Relaxed structures from a DFT study of these cases:
- MoO2Cl2 adsorbed on a full inhibitor layer of butylphosphonic acid (bound by BuPO3H2 + OH* → PC4H10O3* + H2O; 3.4 per nm²) on amorphous TiO2 with 4.1 OH per nm²
- the reaction [C4H9O3P]H* + MoO2Cl2 → [C4H9O3P]MoO2Cl* + HCl at a full inhibitor layer of butylphosphonic acid (bound by BuPO3H2 + OH* → PC4H10O3* + H2O; 3.4 per nm²) on amorphous TiO2 with 4.1 OH per nm²
- the reaction O-H* + MoO2Cl2 → O-MoO2Cl* + HCl at a full inhibitor layer of butylphosphonic acid (bound by BuPO3H2 + OH* → PC4H10O3* + H2O; 3.4 per nm²) on amorphous TiO2 with 4.1 OH per nm²
- MoO2Cl2 adsorbed on a full inhibitor layer of butylphosphonic acid (bound by BuPO3H2 + OH* → PC4H10O3* + H2O; 3.4 per nm²), less one molecule per cell, on amorphous TiO2 with 4.1 OH per nm²
- the reaction O-H* + MoO2Cl2 → O-MoO2Cl* + HCl at a full inhibitor layer of butylphosphonic acid (bound by BuPO3H2 + OH* → PC4H10O3* + H2O; 3.4 per nm²), less one molecule per cell, on amorphous TiO2 with 4.1 OH per nm²

They can include metastable forms and reference structures, such as a clean host or a free molecule. Learned potentials proposed many of the starting structures, and made any amorphous part.

A slab (C16Cl2H42MoO85P4Ti36), relaxed in r2SCAN+rVV10 with the first 47 atoms held:
186
Lattice="13 0 0 -6.5 11.2583 0 0 0 30" pbc="T T F"
O 7.145 3.862 6
O -3.152 5.491 6.403
O 4.19 3.112 6.476
O 3.922 0.177 6.751
Ti 8.773 4.061 6.781
O -2.293 8.465 6.923
O 9.6 2.466 7.042
Ti 5.65 3.967 7.069
Ti -2.344 6.75 7.475
Ti 3.905 1.723 7.724
O 5.365 5.664 7.66
Ti -2.189 10.043 7.885
O -0.652 6.258 7.987
Ti 9.406 1.253 8.396
O 8.118 4.448 8.43
O 4.618 8.38 8.356
O 4.009 11.092 8.418
O 5.609 2.754 8.466
O 7.615 0.843 8.588
O 2.293 1.978 8.579
O -0.467 9.516 8.633
O -3.709 9.711 8.83
Ti 5.281 6.845 9.042
O 4.681 0.531 9.054
O -3.212 6.684 9.059
O 7.301 7.459 9.077
O 1.489 4.777 9.332
O 6.505 10.214 9.357
Ti 4.756 9.804 9.48
Ti 6.247 1.338 9.596
Ti 8.244 5.801 9.605
Ti 0.101 5.889 9.558
Ti -5.105 9.102 9.731
O 9.809 2.031 9.945
O 3.756 6.204 9.909
Ti 1.299 1.832 10.098
Ti 0.307 9.35 10.187
O 2.165 9.78 10.227
O -0.526 1.768 10.281
O 6.402 5.481 10.282
O 0.693 7.411 10.531
Ti 2.87 4.807 10.566
O -1.097 5.112 10.661
O 4.293 3.589 10.766
O 5.373 8.192 10.752
O -0.17 11.157 10.923
O 1.778 0.325 10.963
O 6.781 2.573 11.092
O 8.882 5.025 11.15
Ti 10.99 1.418 11.197
O 1.827 3.086 11.324
O -1.362 8.974 11.338
O 4.382 10.727 11.256
Ti 5.804 4.261 11.44
O -4.466 8.794 11.448
Ti -2.461 4.954 11.812
Ti 2.688 10.101 11.943
O 10.672 3.061 12.141
O 1.979 5.531 12.099
O 8.8 0.691 12.176
O 4.694 5.62 12.31
Ti 1.52 7.307 12.289
O 3.136 8.157 12.347
Ti -2.901 8.586 12.276
Ti 5.108 7.545 12.394
O 0.947 9.322 12.418
O -2.508 6.782 12.461
Ti 7.457 1.775 12.656
Ti -0.721 10.339 12.721
Ti 2.182 0.092 12.754
O -2.682 10.518 12.823
O 6.845 7.054 12.959
O 11.913 1.195 13.095
Ti 1.918 3.402 13.19
O 6.251 3.936 13.367
O 5.533 9.088 13.414
O 6.264 0.705 13.482
O 2.272 1.666 13.58
O -2.129 4.818 13.741
O -5.517 10.426 13.729
Ti -1.437 3.032 13.824
O 0.287 3.684 13.819
O 0.413 6.838 13.793
H 0.249 5.885 13.911
O -3.761 8.218 14.02
Ti 7.334 8.441 13.99
Ti 5.348 10.865 14.036
O 8.295 2.609 14.102
Ti 4.755 5.038 14.133
O 3.237 4.11 14.239
O -0.905 9.223 14.217
O 3.551 10.581 14.155
Ti -2.96 6.46 14.355
O 4.447 6.844 14.446
O 8.551 5.552 14.943
H 7.158 0.297 15.007
Ti 7.41 4.198 15.04
O 1.591 8.692 15.223
O 10.684 2.543 15.287
Ti -0.209 8.045 15.399
O -1.769 6.977 15.527
O 7.936 0.293 15.598
H 4.245 1.872 15.607
Ti 9.028 1.888 15.749
O 5.876 5 15.657
O 6.779 8.008 15.66
O 12.285 0.054 15.787
Ti 2.689 9.9 15.829
Ti 5.116 7.41 16.072
O 4.195 8.91 16.255
H 4.976 0.493 16.429
C 4.702 1.546 16.546
O 8.064 3.18 16.499
O 0.107 3.907 16.596
H 5.629 2.108 16.695
O 3.152 6.029 16.718
H 2.149 6.177 16.658
O 0.563 6.354 16.684
O 10.069 0.515 16.833
H 2.811 3.494 16.905
H -0.32 3.021 16.985
H -2.426 5.179 17.046
P 11.621 0.551 17.13
O -0.383 8.98 17.073
P -0.078 5.184 17.443
H 2.862 1.089 17.547
O -0.88 1.886 17.572
C 3.73 1.735 17.706
H 5.224 4.03 17.731
O 1.955 9.759 17.662
H -5.55 10.067 17.69
C 3.221 3.168 17.865
H 8.364 5.202 17.944
C -1.795 5.26 17.93
O 5.115 6.732 17.903
H 8.216 6.962 17.961
P 3.867 5.869 18.129
H 7.346 1.01 18.164
H -2.248 7.34 18.237
P 0.594 9.36 18.205
C 4.313 4.148 18.324
H 5.024 9.68 18.256
C 5.502 10.642 18.428
H -1.901 4.31 18.476
H 4.189 1.409 18.647
H 2.393 3.181 18.577
C 8.289 6.074 18.598
C -5.981 10.517 18.593
H 0.948 0.263 18.68
O 0.63 4.986 18.832
C -2.19 6.425 18.836
H -1.177 10.795 18.762
H 9.403 2.291 18.994
H 1.435 5.506 19.052
H 1.606 7.644 19.078
C 7.1 0.722 19.191
H 7.353 5.99 19.151
O 2.913 6.363 19.216
O 0.78 8.159 19.199
H -3.543 9.302 19.159
C -0.177 10.658 19.178
H 5.055 11.067 19.333
H 4.582 3.999 19.373
C -3.521 6.173 19.541
H 6.431 1.503 19.571
H -1.407 6.581 19.582
H 7.078 8.668 19.703
H 2.529 11.159 19.679
C -5.574 9.701 19.814
C 8.367 0.694 20.037
C 9.094 2.032 20.01
C -4.064 9.738 20.017
H 9.562 5.252 20.131
H -3.717 10.77 20.126
H -0.297 10.268 20.193
H -3.692 6.978 20.259
H 8.45 2.837 20.372
O 3.852 8.576 20.408
H 9.991 2.014 20.632
H 6.923 10.103 20.7
O 5.059 6.122 20.85
H -3.76 9.19 20.909
H 8.103 0.435 21.069
Mo 3.773 7.133 21.276
Cl 1.73 6.257 21.872
Cl 4.335 7.797 23.367

A slab (C16Cl2H42MoO85P4Ti36), relaxed in r2SCAN+rVV10 with the first 47 atoms held:
186
Lattice="13 0 0 -6.5 11.2583 0 0 0 30" pbc="T T F"
O 7.145 3.862 6
O -3.152 5.491 6.403
O 4.19 3.112 6.476
O 3.922 0.177 6.751
Ti 8.773 4.061 6.781
O -2.293 8.465 6.923
O 9.6 2.466 7.042
Ti 5.65 3.967 7.069
Ti -2.344 6.75 7.475
Ti 3.905 1.723 7.724
O 5.365 5.664 7.66
Ti -2.189 10.043 7.885
O -0.652 6.258 7.987
Ti 9.406 1.253 8.396
O 8.118 4.448 8.43
O 4.618 8.38 8.356
O 4.009 11.092 8.418
O 5.609 2.754 8.466
O 7.615 0.843 8.588
O 2.293 1.978 8.579
O -0.467 9.516 8.633
O -3.709 9.711 8.83
Ti 5.281 6.845 9.042
O 4.681 0.531 9.054
O -3.212 6.684 9.059
O 7.301 7.459 9.077
O 1.489 4.777 9.332
O 6.505 10.214 9.357
Ti 4.756 9.804 9.48
Ti 6.247 1.338 9.596
Ti 8.244 5.801 9.605
Ti 0.101 5.889 9.558
Ti -5.105 9.102 9.731
O 9.809 2.031 9.945
O 3.756 6.204 9.909
Ti 1.299 1.832 10.098
Ti 0.307 9.35 10.187
O 2.165 9.78 10.227
O -0.526 1.768 10.281
O 6.402 5.481 10.282
O 0.693 7.411 10.531
Ti 2.87 4.807 10.566
O -1.097 5.112 10.661
O 4.293 3.589 10.766
O 5.373 8.192 10.752
O -0.17 11.157 10.923
O 1.778 0.325 10.963
O 6.775 2.57 11.096
O 8.881 5.022 11.149
Ti 10.992 1.417 11.198
O 1.816 3.09 11.325
O -1.372 8.973 11.317
O 4.378 10.726 11.255
Ti 5.802 4.265 11.442
O -4.461 8.794 11.451
Ti -2.461 4.951 11.811
Ti 2.686 10.099 11.94
O 10.682 3.058 12.145
O 1.979 5.527 12.103
O 8.799 0.687 12.186
O 4.692 5.63 12.31
Ti 1.52 7.305 12.286
Ti -2.895 8.581 12.282
Ti 5.107 7.557 12.398
O 3.135 8.161 12.351
O 0.942 9.321 12.406
O -2.507 6.777 12.463
Ti 7.45 1.768 12.659
Ti -0.731 10.342 12.698
Ti 2.178 0.089 12.753
O -2.685 10.524 12.812
O 6.838 7.054 12.967
O 11.923 1.191 13.091
Ti 1.922 3.407 13.194
O 6.249 3.942 13.365
O 5.532 9.094 13.421
O 6.266 0.689 13.495
O 2.29 1.669 13.559
O -2.114 4.814 13.736
O -5.515 10.428 13.749
Ti -1.433 3.033 13.834
O 0.415 6.834 13.785
O 0.309 3.653 13.887
H 0.265 5.883 13.929
O -3.76 8.207 14.026
Ti 7.337 8.44 13.996
Ti 5.356 10.876 14.049
O 8.267 2.599 14.111
Ti 4.757 5.045 14.13
O 3.238 4.116 14.246
O -0.941 9.18 14.153
O 3.56 10.59 14.189
Ti -2.949 6.449 14.364
O 4.429 6.84 14.473
H 7.177 0.265 14.989
Ti 7.408 4.2 15.049
O 8.564 5.541 14.953
O 1.588 8.72 15.196
O 10.651 2.508 15.255
Ti -0.209 8.062 15.367
O -1.753 6.962 15.532
O 7.922 0.275 15.621
O 5.882 5.015 15.651
O 6.783 7.998 15.661
O 12.275 0.105 15.796
Ti 9.002 1.877 15.757
Ti 2.708 9.886 15.848
Ti 5.126 7.392 16.095
H 2.557 1.286 16.154
H 4.283 0.984 16.323
O 4.216 8.909 16.296
O 8.036 3.166 16.512
O -0.503 4.214 16.609
O 0.613 6.468 16.658
H 3.115 3.747 16.849
H 2.167 6.369 16.813
O 10.058 0.541 16.867
C 3.334 1.003 16.869
O 3.174 6.252 16.898
H -0.686 3.255 17.02
O -0.467 9.08 16.982
P 11.616 0.619 17.133
H 4.794 3.291 17.052
H -3.375 11.244 17.204
P -0.091 5.397 17.498
H -5.656 10.025 17.502
O -0.894 1.967 17.553
C 3.837 3.369 17.576
H 6.332 0.611 17.668
H -2.175 6.439 17.71
O 1.918 9.707 17.667
O 5.271 6.669 17.915
C 3.386 1.987 18.032
P 0.456 9.635 18.074
P 3.901 6.088 18.298
H 8.639 6.475 18.341
H 4.954 9.787 18.288
C -1.472 6.026 18.434
C 5.52 10.708 18.426
H 2.395 2.073 18.492
O 0.947 4.807 18.532
C -5.972 10.446 18.462
H 1.054 0.141 18.575
H 8.153 4.808 18.638
C -0.132 11.243 18.564
H 10.575 4.098 18.719
C 3.982 4.353 18.745
H -3.658 8.924 18.702
H 4.06 1.622 18.812
H -1.16 11.109 18.912
H -1.102 6.863 19.034
H 6.765 2.65 19.138
C 8.44 5.743 19.129
H 8.277 0.69 19.275
H 4.925 4.21 19.279
C -2.132 4.966 19.322
O 3.168 6.904 19.346
O 0.286 8.679 19.307
H 0.982 5.234 19.419
H 6.957 8.531 19.438
H 5.186 11.172 19.36
H 3.179 4.189 19.469
C 7.247 0.623 19.641
C -4.046 9.334 19.64
C 7.441 9.502 19.584
H 7.576 6.106 19.688
H -3.557 10.298 19.807
C 6.755 2.011 20.03
C 9.641 5.528 20.041
H 1.002 8.722 19.987
H -1.408 4.605 20.057
H 5.712 1.947 20.36
H -3.745 8.665 20.447
H -3.082 6.468 20.53
H 7.077 9.89 20.541
H 0.774 11.241 20.53
H 8.65 2.683 20.827
H 9.364 4.841 20.843
O 1.42 5.826 20.974
C 7.602 2.633 21.129
O 2.173 8.513 21.166
H 7.27 3.646 21.365
Mo 2.684 6.901 21.369
Cl 4.935 6.267 21.533
H 7.548 2.041 22.046
Cl 2.565 6.768 23.642

A slab (C16H42O83P4Ti36), relaxed in r2SCAN+rVV10 with the first 47 atoms held:
181
Lattice="13 0 0 -6.5 11.2583 0 0 0 30" pbc="T T F"
O 7.145 3.862 6
O -3.152 5.491 6.403
O 4.19 3.112 6.476
O 3.922 0.177 6.751
Ti 8.773 4.061 6.781
O -2.293 8.465 6.923
O 9.6 2.466 7.042
Ti 5.65 3.967 7.07
Ti -2.344 6.75 7.475
Ti 3.905 1.723 7.724
O 5.365 5.664 7.66
Ti -2.189 10.043 7.885
O -0.652 6.258 7.987
Ti 9.406 1.253 8.396
O 8.118 4.448 8.43
O 4.618 8.38 8.356
O 4.009 11.092 8.418
O 5.609 2.754 8.466
O 7.615 0.843 8.588
O 2.293 1.978 8.579
O -0.467 9.516 8.633
O -3.709 9.711 8.83
Ti 5.281 6.845 9.042
O 4.681 0.531 9.054
O -3.212 6.684 9.059
O 7.301 7.459 9.077
O 1.489 4.777 9.332
O 6.505 10.214 9.357
Ti 4.756 9.804 9.48
Ti 6.247 1.338 9.596
Ti 8.244 5.801 9.605
Ti 0.101 5.889 9.558
Ti -5.105 9.102 9.731
O 9.809 2.031 9.945
O 3.756 6.204 9.909
Ti 1.299 1.832 10.098
Ti 0.307 9.35 10.187
O 2.165 9.78 10.227
O -0.526 1.768 10.281
O 6.402 5.481 10.282
O 0.693 7.411 10.531
Ti 2.87 4.807 10.566
O -1.097 5.112 10.661
O 4.293 3.589 10.766
O 5.373 8.192 10.752
O -0.17 11.157 10.923
O 1.778 0.325 10.963
O 6.773 2.572 11.098
O 8.883 5.017 11.146
Ti 10.992 1.417 11.196
O 1.816 3.089 11.327
O -1.367 8.968 11.336
O 4.383 10.728 11.255
Ti 5.801 4.266 11.443
O -4.468 8.794 11.449
Ti -2.461 4.946 11.81
Ti 2.689 10.099 11.942
O 10.68 3.056 12.15
O 1.976 5.529 12.099
O 8.799 0.688 12.179
O 4.689 5.625 12.305
Ti 1.523 7.306 12.284
O 3.138 8.16 12.344
Ti -2.905 8.577 12.278
Ti 5.112 7.551 12.398
O 0.945 9.322 12.41
O -2.515 6.772 12.462
Ti 7.448 1.761 12.655
Ti -0.726 10.333 12.717
Ti 2.18 0.083 12.755
O -2.686 10.508 12.822
O 6.845 7.046 12.965
O 11.939 1.195 13.081
Ti 1.921 3.395 13.196
O 6.246 3.953 13.378
O 5.545 9.09 13.413
O 6.257 0.695 13.49
O 2.293 1.66 13.566
O -2.109 4.815 13.737
Ti -1.433 3.033 13.838
O 0.403 6.838 13.774
O -5.511 10.423 13.752
O 0.308 3.65 13.889
H 0.239 5.888 13.909
O -3.762 8.205 14.025
Ti 7.332 8.426 14.007
Ti 5.371 10.877 14.023
O 8.257 2.594 14.114
Ti 4.754 5.055 14.129
O 3.566 10.592 14.144
O 3.241 4.116 14.229
O -0.899 9.227 14.214
Ti -2.954 6.446 14.36
O 4.45 6.854 14.438
H 7.159 0.244 15.016
O 8.566 5.528 14.961
Ti 7.397 4.199 15.057
O 1.617 8.688 15.172
O 10.64 2.498 15.251
Ti -0.182 8.048 15.384
O -1.755 6.982 15.513
O 7.923 0.253 15.625
O 5.877 5.036 15.669
O 6.785 7.96 15.67
O 12.284 0.12 15.766
Ti 8.991 1.865 15.751
Ti 2.73 9.876 15.795
H 4.325 1.046 15.992
Ti 5.115 7.367 16.097
O 4.249 8.909 16.221
H 2.61 0.95 16.379
O 8.028 3.154 16.512
H 4.241 3.451 16.603
O -0.518 4.155 16.619
H 2.213 6.227 16.577
O 0.609 6.406 16.613
O 3.205 6.091 16.697
O 10.068 0.521 16.847
C 3.614 0.856 16.802
H -0.701 3.184 17.039
P 11.622 0.6 17.111
O -0.339 8.963 17.075
H -2.754 11.078 17.124
H 2.605 3.46 17.224
H -5.618 10.038 17.388
C 3.647 3.284 17.502
P -0.12 5.364 17.471
O -0.898 1.94 17.567
H -2.196 6.494 17.628
O 2.054 9.654 17.634
C 3.82 1.838 17.948
O 5.078 6.778 17.98
H 6.381 0.296 18.076
P 3.758 6.011 18.203
H 8.581 6.551 18.209
P 0.66 9.386 18.17
H 5.023 9.741 18.23
H 8.001 4.892 18.323
C -1.548 5.995 18.346
H 4.823 1.719 18.368
H 10.408 4.102 18.368
C -5.914 10.44 18.362
C 5.572 10.671 18.373
H 1.101 0.142 18.474
H -3.603 8.908 18.474
C 4.09 4.278 18.583
O 0.861 4.829 18.583
H 3.12 1.623 18.764
H 5.166 4.187 18.757
C 8.318 5.756 18.912
C 0.012 10.863 18.916
H 1.473 5.514 18.964
H -1.186 6.752 19.048
C -2.287 4.872 19.085
O 2.762 6.584 19.17
H 1.598 7.738 19.234
O 0.768 8.296 19.29
H 7.048 8.518 19.319
H -0.986 10.65 19.312
H 5.253 11.11 19.324
C -3.942 9.301 19.437
H 7.002 2.267 19.527
H 3.583 4.063 19.528
H 7.457 6.107 19.483
C -5.454 9.483 19.454
H 8.451 0.27 19.579
H -3.438 10.259 19.596
H -1.603 4.39 19.787
C 9.477 5.381 19.828
C 7.432 0.211 19.976
H -3.608 8.612 20.215
C 6.976 1.603 20.4
H 7.229 9.864 20.432
H 9.145 4.599 20.516
H -3.241 6.236 20.453
H 5.931 1.563 20.726
H 0.972 10.808 20.847
H 8.888 2.243 21.195
C 7.844 2.176 21.511
H 7.516 3.176 21.798
H 7.807 1.544 22.401

A slab (C16H42O83P4Ti36), relaxed in r2SCAN+rVV10 with the first 47 atoms held:
181
Lattice="13 0 0 -6.5 11.2583 0 0 0 30" pbc="T T F"
O 7.145 3.862 6
O -3.152 5.491 6.403
O 4.19 3.112 6.476
O 3.922 0.177 6.751
Ti 8.773 4.061 6.781
O -2.293 8.465 6.923
O 9.6 2.466 7.042
Ti 5.65 3.967 7.07
Ti -2.344 6.75 7.475
Ti 3.905 1.723 7.724
O 5.365 5.664 7.66
Ti -2.189 10.043 7.885
O -0.652 6.258 7.987
Ti 9.406 1.253 8.396
O 8.118 4.448 8.43
O 4.618 8.38 8.356
O 4.009 11.092 8.418
O 5.609 2.754 8.466
O 7.615 0.843 8.588
O 2.293 1.978 8.579
O -0.467 9.516 8.633
O -3.709 9.711 8.83
Ti 5.281 6.845 9.042
O 4.681 0.531 9.054
O -3.212 6.684 9.059
O 7.301 7.459 9.077
O 1.489 4.777 9.332
O 6.505 10.214 9.357
Ti 4.756 9.804 9.48
Ti 6.247 1.338 9.596
Ti 8.244 5.801 9.605
Ti 0.101 5.889 9.558
Ti -5.105 9.102 9.731
O 9.809 2.031 9.945
O 3.756 6.204 9.909
Ti 1.299 1.832 10.098
Ti 0.307 9.35 10.187
O 2.165 9.78 10.227
O -0.526 1.768 10.281
O 6.402 5.481 10.282
O 0.693 7.411 10.531
Ti 2.87 4.807 10.566
O -1.097 5.112 10.661
O 4.293 3.589 10.766
O 5.373 8.192 10.752
O -0.17 11.157 10.923
O 1.778 0.325 10.963
O 6.785 2.569 11.086
O 8.878 5.014 11.145
Ti 10.989 1.415 11.197
O 1.809 3.088 11.34
O -1.36 8.974 11.337
O 4.385 10.724 11.259
Ti 5.812 4.253 11.434
O -4.47 8.798 11.444
Ti -2.462 4.946 11.807
Ti 2.683 10.107 11.942
O 10.675 3.058 12.141
O 1.987 5.53 12.106
O 8.801 0.695 12.176
O 4.71 5.614 12.32
Ti 1.524 7.308 12.28
Ti -2.903 8.59 12.266
O -2.526 6.781 12.438
Ti 5.102 7.546 12.391
O 3.142 8.161 12.352
O 0.95 9.324 12.413
Ti 7.459 1.786 12.666
Ti -0.721 10.346 12.722
Ti 2.177 0.086 12.752
O -2.682 10.523 12.812
O 6.839 7.047 12.961
O 11.927 1.199 13.087
Ti 1.912 3.4 13.212
O 6.28 3.904 13.353
O 5.522 9.069 13.437
O 6.278 0.71 13.492
O 2.256 1.661 13.579
O -2.103 4.823 13.729
O 0.383 6.852 13.749
O -5.524 10.411 13.715
Ti -1.424 3.025 13.826
O 0.301 3.674 13.927
H 0.247 5.901 13.906
O -3.769 8.222 14.004
Ti 7.327 8.427 13.996
Ti 5.357 10.868 14.032
O 8.32 2.583 14.125
Ti 4.78 5.009 14.131
O 3.258 4.084 14.241
O -0.894 9.253 14.219
O 3.57 10.602 14.172
Ti -2.966 6.462 14.327
O 4.423 6.795 14.497
O 8.559 5.53 14.92
H 7.199 0.279 15.022
Ti 7.435 4.167 15.047
O 1.611 8.682 15.205
O 10.712 2.559 15.3
Ti -0.2 8.043 15.378
O -1.796 7.019 15.488
O 7.962 0.282 15.632
O 5.9 4.962 15.649
O 6.792 7.962 15.668
O 12.341 0.111 15.763
Ti 9.061 1.873 15.774
Ti 2.704 9.876 15.852
H 3.114 1.426 16.143
Ti 5.124 7.388 16.089
O 4.248 8.917 16.255
O 8.1 3.165 16.521
O 0.511 6.259 16.494
H 4.803 1.17 16.575
H -2.273 4.921 16.714
H 2.001 6.341 16.768
O 10.128 0.501 16.855
H 3.402 3.784 16.875
O 3.011 6.371 16.944
C 3.778 1.141 16.963
P 11.684 0.55 17.123
O 0.522 3.827 17.084
O -0.341 8.873 17.082
H 3.558 0.105 17.23
H -0.069 2.973 17.281
H 8.697 6.22 17.361
H 5.032 3.565 17.486
P -0.033 5.207 17.472
O -0.867 1.885 17.62
O 1.984 9.709 17.644
C -1.806 5.114 17.681
C 3.976 3.515 17.766
O 5.153 6.668 17.926
H -2.084 7.25 17.892
H 5.698 9.604 17.912
C 3.606 2.086 18.147
H 6.17 0.119 18.25
P 0.639 9.254 18.229
H -1.952 4.204 18.277
P 3.74 6.227 18.329
C -2.415 6.332 18.384
C 9.06 6.3 18.39
C 5.638 10.592 18.361
H 2.562 2.064 18.482
H -4.232 8.441 18.491
H 6.651 10.883 18.659
C 3.686 4.53 18.876
H 8.712 5.398 18.907
O 0.547 5.55 18.894
H 4.216 1.755 18.995
H 7.376 7.504 19.038
C 8.466 7.543 19.037
C -0.092 10.666 19.047
H 0.535 6.538 19.076
O 0.87 8.101 19.201
H 3.714 10.244 19.24
H 2.677 4.389 19.274
H 2.224 7.602 19.312
H -2.044 6.372 19.413
O 3.16 7.138 19.419
H -1.041 10.353 19.494
H 8.306 0.25 19.613
C 4.701 10.579 19.568
H 4.382 4.436 19.716
H 6.605 2.049 19.79
H 11.082 0.337 19.961
C 7.335 0.052 20.078
H -4.197 7.653 20.072
H 5.366 8.659 20.256
C 6.775 1.36 20.626
C 5.202 9.658 20.674
H 1.02 10.611 20.899
H 6.176 10.011 21.031
H 5.795 1.177 21.081
H 8.686 2.205 21.195
H 3.262 9.162 21.49
C 7.709 2.003 21.641
C 4.216 9.573 21.829
H 7.31 2.948 22.013
H 4.021 10.562 22.253
H 7.868 1.346 22.498
H 4.587 8.933 22.631

A slab (C16H42O83P4Ti36), relaxed in r2SCAN+rVV10 with the first 47 atoms held:
181
Lattice="13 0 0 -6.5 11.2583 0 0 0 30" pbc="T T F"
O 7.145 3.862 6
O -3.152 5.491 6.403
O 4.19 3.112 6.476
O 3.922 0.177 6.751
Ti 8.773 4.061 6.781
O -2.293 8.465 6.923
O 9.6 2.466 7.042
Ti 5.65 3.967 7.07
Ti -2.344 6.75 7.475
Ti 3.905 1.723 7.724
O 5.365 5.664 7.66
Ti -2.189 10.043 7.885
O -0.652 6.258 7.987
Ti 9.406 1.253 8.396
O 8.118 4.448 8.43
O 4.618 8.38 8.356
O 4.009 11.092 8.418
O 5.609 2.754 8.466
O 7.615 0.843 8.588
O 2.293 1.978 8.579
O -0.467 9.516 8.633
O -3.709 9.711 8.83
Ti 5.281 6.845 9.042
O 4.681 0.531 9.054
O -3.212 6.684 9.059
O 7.301 7.459 9.077
O 1.489 4.777 9.332
O 6.505 10.214 9.357
Ti 4.756 9.804 9.48
Ti 6.247 1.338 9.596
Ti 8.244 5.801 9.605
Ti 0.101 5.889 9.558
Ti -5.105 9.102 9.731
O 9.809 2.031 9.945
O 3.756 6.204 9.909
Ti 1.299 1.832 10.098
Ti 0.307 9.35 10.187
O 2.165 9.78 10.227
O -0.526 1.768 10.281
O 6.402 5.481 10.282
O 0.693 7.411 10.531
Ti 2.87 4.807 10.566
O -1.097 5.112 10.661
O 4.293 3.589 10.766
O 5.373 8.192 10.752
O -0.17 11.157 10.923
O 1.778 0.325 10.963
O 6.783 2.568 11.088
O 8.878 5.013 11.145
Ti 10.99 1.414 11.196
O 1.812 3.088 11.339
O -1.358 8.973 11.34
O 4.387 10.723 11.26
Ti 5.81 4.256 11.437
O -4.467 8.797 11.443
Ti -2.463 4.946 11.806
Ti 2.685 10.106 11.944
O 10.673 3.058 12.137
O 1.987 5.532 12.105
O 8.804 0.696 12.173
O 4.709 5.61 12.326
Ti 1.525 7.308 12.278
Ti -2.903 8.588 12.269
O -2.527 6.779 12.444
Ti 5.103 7.539 12.389
O 3.143 8.16 12.356
O 0.951 9.324 12.414
Ti 7.463 1.784 12.664
Ti -0.72 10.344 12.721
Ti 2.177 0.088 12.751
O -2.681 10.522 12.814
O 6.844 7.05 12.956
O 11.924 1.2 13.083
Ti 1.912 3.4 13.211
O 6.286 3.909 13.356
O 5.516 9.064 13.439
O 6.283 0.708 13.491
O 2.251 1.661 13.58
O -2.123 4.816 13.734
O 0.378 6.852 13.744
O -5.528 10.411 13.708
Ti -1.425 3.026 13.82
O 0.295 3.686 13.905
H 0.246 5.9 13.9
O -3.77 8.222 14.005
Ti 7.325 8.43 13.993
Ti 5.35 10.866 14.024
O 8.317 2.573 14.134
Ti 4.784 4.997 14.145
O 3.252 4.091 14.243
O -0.893 9.253 14.222
O 3.562 10.606 14.162
Ti -2.98 6.457 14.331
O 4.456 6.789 14.5
O 8.535 5.534 14.926
H 7.199 0.285 15.026
Ti 7.433 4.152 15.06
O 1.609 8.68 15.207
O 10.723 2.551 15.301
Ti -0.205 8.036 15.375
O -1.801 7.013 15.486
O 7.959 0.284 15.64
O 5.875 4.881 15.681
O 6.793 7.97 15.668
O 12.343 0.117 15.751
Ti 9.074 1.87 15.775
Ti 2.689 9.887 15.849
Ti 5.115 7.427 16.09
O 4.253 8.96 16.243
O 8.131 3.166 16.532
O 0.525 6.245 16.469
H -2.273 4.925 16.701
H 2.044 6.352 16.708
O 10.131 0.493 16.856
O 3.048 6.423 16.883
O 0.501 3.792 16.976
P 11.69 0.544 17.115
O -0.338 8.856 17.091
H -0.088 2.939 17.223
P -0.016 5.169 17.42
H 8.746 6.273 17.356
O -0.867 1.879 17.618
C -1.786 5.094 17.662
O 1.985 9.697 17.653
O 5.161 6.706 17.923
H -2.026 7.229 17.943
H 5.756 9.604 17.889
H 4.537 4.005 18.034
H 2.788 4.098 18.188
H -1.928 4.172 18.24
P 0.654 9.205 18.236
P 3.756 6.196 18.274
C 5.666 10.587 18.346
H 6.219 0.092 18.42
C -2.376 6.3 18.4
C 9.098 6.293 18.392
C 3.728 4.447 18.624
H -4.149 8.432 18.613
H 6.67 10.904 18.65
H 1.938 2.201 18.814
O 0.597 5.451 18.845
H 8.731 5.37 18.857
H 0.577 6.429 19.055
H 7.424 7.497 19.066
C 8.515 7.51 19.096
O 0.905 8.019 19.166
H 3.747 10.193 19.212
C -0.067 10.562 19.151
H 2.2 7.521 19.288
H -2.013 6.299 19.433
O 3.128 7.005 19.409
C 4.727 10.539 19.549
H -1.024 10.231 19.565
H 4.243 1.963 19.724
H 8.352 0.035 19.799
C 2.099 2.145 19.893
H 11.09 0.29 19.957
C 3.802 4.043 20.096
H -4.175 7.55 20.144
H 1.893 1.117 20.197
H 6.696 1.852 20.203
H 5.41 8.618 20.209
C 0.876 11.072 20.243
C 3.514 2.554 20.291
H 1.355 2.791 20.366
H 4.788 4.291 20.501
C 5.24 9.609 20.641
H 3.068 4.624 20.661
C 6.861 1.064 20.947
H 6.213 9.965 20.999
H 1.043 10.278 20.978
H 3.681 2.313 21.345
H 5.884 0.855 21.396
H 3.301 9.112 21.456
H 8.816 1.754 21.58
C 4.261 9.501 21.801
C 7.831 1.557 22.013
H 4.08 10.477 22.258
H 7.483 2.48 22.479
H 4.632 8.83 22.578
H 7.959 0.81 22.801
